Relaxed structures: P63/mmc NbSe2(0001) on Imm2 Cu2SnTe3(010)

10 cells of NbSe2(0001) on 4 of Cu2SnTe3(010), with [1-100] along [001]; the film is strained by +0.6% and +0.4% in the plane and −0.2% along its normal. The learned potential PET-MAD placed the film on the substrate, for up to three pairs of terminations. DFT then relaxed up to 6 Å on each side of the interface, with the rest of the substrate held and the rest of the film rigid, and the same atoms of each slab alone.

The interface (16 Cu, 20 Nb, 40 Se, 8 Sn and 24 Te atoms), relaxed in r2SCAN+rVV10:
108
Lattice="0 6.0386 0 -17.3975 0 0 0 0 38.4" pbc="T T F"
Te -15.233 4.525 7.393
Te -10.884 4.525 7.393
Te -6.535 4.525 7.393
Te -2.185 4.525 7.393
Cu -13.058 5.583 8.101
Cu -8.708 5.583 8.101
Cu -4.359 5.583 8.101
Cu -0.009 5.583 8.101
Te -13.055 1.366 9.841
Te -8.706 1.366 9.841
Te -4.356 1.366 9.841
Te -0.007 1.366 9.841
Sn -15.23 3.203 9.796
Sn -10.881 3.203 9.796
Sn -6.532 3.203 9.796
Sn -2.182 3.203 9.796
Cu -13.048 0.004 12.028
Cu -8.698 0.004 12.028
Cu -4.349 0.004 12.028
Cu 0 0.004 12.028
Te -15.223 4.703 12.148
Te -10.873 4.703 12.148
Te -6.524 4.703 12.148
Te -2.175 4.703 12.148
Te -13.046 1.707 13.913
Te -8.676 1.683 13.934
Te -4.379 1.683 13.934
Te -0.009 1.707 13.913
Cu -15.226 3.028 14.059
Cu -10.856 3.022 14.071
Cu -2.2 3.022 14.071
Cu -6.528 3.081 14.201
Te -10.882 4.42 16.235
Te -2.175 4.423 16.231
Te -15.227 4.481 16.18
Sn -8.617 0.125 16.252
Sn -4.44 0.128 16.255
Sn -13.026 0.269 16.295
Sn -0.029 0.27 16.295
Te -6.528 4.215 16.565
Cu -15.23 2.743 17.951
Cu -2.112 2.71 18.049
Cu -10.947 2.709 18.057
Te -8.785 1.584 18.561
Te -4.272 1.587 18.565
Te -17.344 1.648 18.686
Te -13.116 1.648 18.685
Cu -6.53 2.688 18.888
Se -6.54 2.865 21.429
Se -10.049 2.872 21.504
Se -3.035 2.872 21.507
Se -8.29 5.832 21.454
Se -4.793 5.832 21.455
Se -15.241 5.88 21.481
Se -11.762 5.856 21.481
Se -1.321 5.858 21.481
Se -16.978 2.883 21.573
Se -13.503 2.883 21.573
Nb -8.297 1.781 23.101
Nb -4.786 1.78 23.103
Nb -6.543 4.928 23.124
Nb -15.24 1.796 23.187
Nb -11.749 1.784 23.169
Nb -1.334 1.785 23.17
Nb -10.008 4.936 23.16
Nb -3.073 4.936 23.162
Nb -16.978 4.956 23.185
Nb -13.503 4.956 23.184
Se -6.542 2.861 24.695
Se -16.992 2.88 24.787
Se -13.487 2.879 24.787
Se -9.996 2.866 24.759
Se -3.087 2.866 24.761
Se -8.265 5.884 24.818
Se -4.819 5.883 24.819
Se -15.24 5.882 24.868
Se -11.746 5.872 24.854
Se -1.336 5.873 24.855
Se -16.981 0.877 27.826
Se -13.502 0.877 27.826
Se -10.022 0.877 27.826
Se -6.543 0.877 27.826
Se -3.063 0.877 27.826
Se -15.241 3.896 27.826
Se -11.762 3.896 27.826
Se -8.282 3.896 27.826
Se -4.803 3.896 27.826
Se -1.323 3.896 27.826
Nb -15.241 1.881 29.469
Nb -11.762 1.881 29.469
Nb -8.282 1.881 29.469
Nb -4.803 1.881 29.469
Nb -1.323 1.881 29.469
Nb -16.981 4.9 29.469
Nb -13.502 4.9 29.469
Nb -10.022 4.9 29.469
Nb -6.543 4.9 29.469
Nb -3.063 4.9 29.469
Se -16.984 0.872 31.131
Se -13.505 0.872 31.131
Se -10.025 0.872 31.131
Se -6.546 0.872 31.131
Se -3.066 0.872 31.131
Se -15.245 3.891 31.131
Se -11.765 3.891 31.131
Se -8.286 3.891 31.131
Se -4.806 3.891 31.131
Se -1.327 3.891 31.131

The strained slab of P63/mmc NbSe2(0001) alone (20 Nb and 40 Se atoms), relaxed in r2SCAN+rVV10:
60
Lattice="0 6.0386 0 -17.3975 0 0 0 0 23.04" pbc="T T F"
Se -16.985 2.903 6.743
Se -13.505 2.903 6.743
Se -10.026 2.903 6.743
Se -6.546 2.903 6.743
Se -3.067 2.903 6.743
Se -15.245 5.922 6.743
Se -11.765 5.922 6.743
Se -8.286 5.922 6.743
Se -4.806 5.922 6.743
Se -1.327 5.922 6.743
Nb -15.244 1.895 8.406
Nb -11.765 1.895 8.406
Nb -8.285 1.895 8.406
Nb -4.806 1.895 8.406
Nb -1.326 1.895 8.406
Nb -16.984 4.914 8.406
Nb -13.504 4.914 8.406
Nb -10.025 4.914 8.406
Nb -6.545 4.914 8.406
Nb -3.066 4.914 8.406
Se -16.984 2.901 10.047
Se -13.505 2.901 10.047
Se -10.025 2.901 10.047
Se -6.546 2.901 10.047
Se -3.066 2.901 10.047
Se -15.244 5.921 10.047
Se -11.765 5.921 10.047
Se -8.285 5.921 10.047
Se -4.806 5.921 10.047
Se -1.326 5.921 10.047
Se -16.995 0.892 12.992
Se -13.515 0.892 12.992
Se -10.036 0.892 12.992
Se -6.556 0.892 12.992
Se -3.077 0.892 12.992
Se -15.255 3.911 12.992
Se -11.775 3.911 12.992
Se -8.296 3.911 12.992
Se -4.816 3.911 12.992
Se -1.337 3.911 12.992
Nb -15.255 1.896 14.635
Nb -11.775 1.896 14.635
Nb -8.296 1.896 14.635
Nb -4.816 1.896 14.635
Nb -1.337 1.896 14.635
Nb -16.995 4.915 14.635
Nb -13.515 4.915 14.635
Nb -10.036 4.915 14.635
Nb -6.556 4.915 14.635
Nb -3.077 4.915 14.635
Se -16.998 0.886 16.297
Se -13.518 0.886 16.297
Se -10.039 0.886 16.297
Se -6.559 0.886 16.297
Se -3.08 0.886 16.297
Se -15.258 3.906 16.297
Se -11.779 3.906 16.297
Se -8.299 3.906 16.297
Se -4.82 3.906 16.297
Se -1.34 3.906 16.297
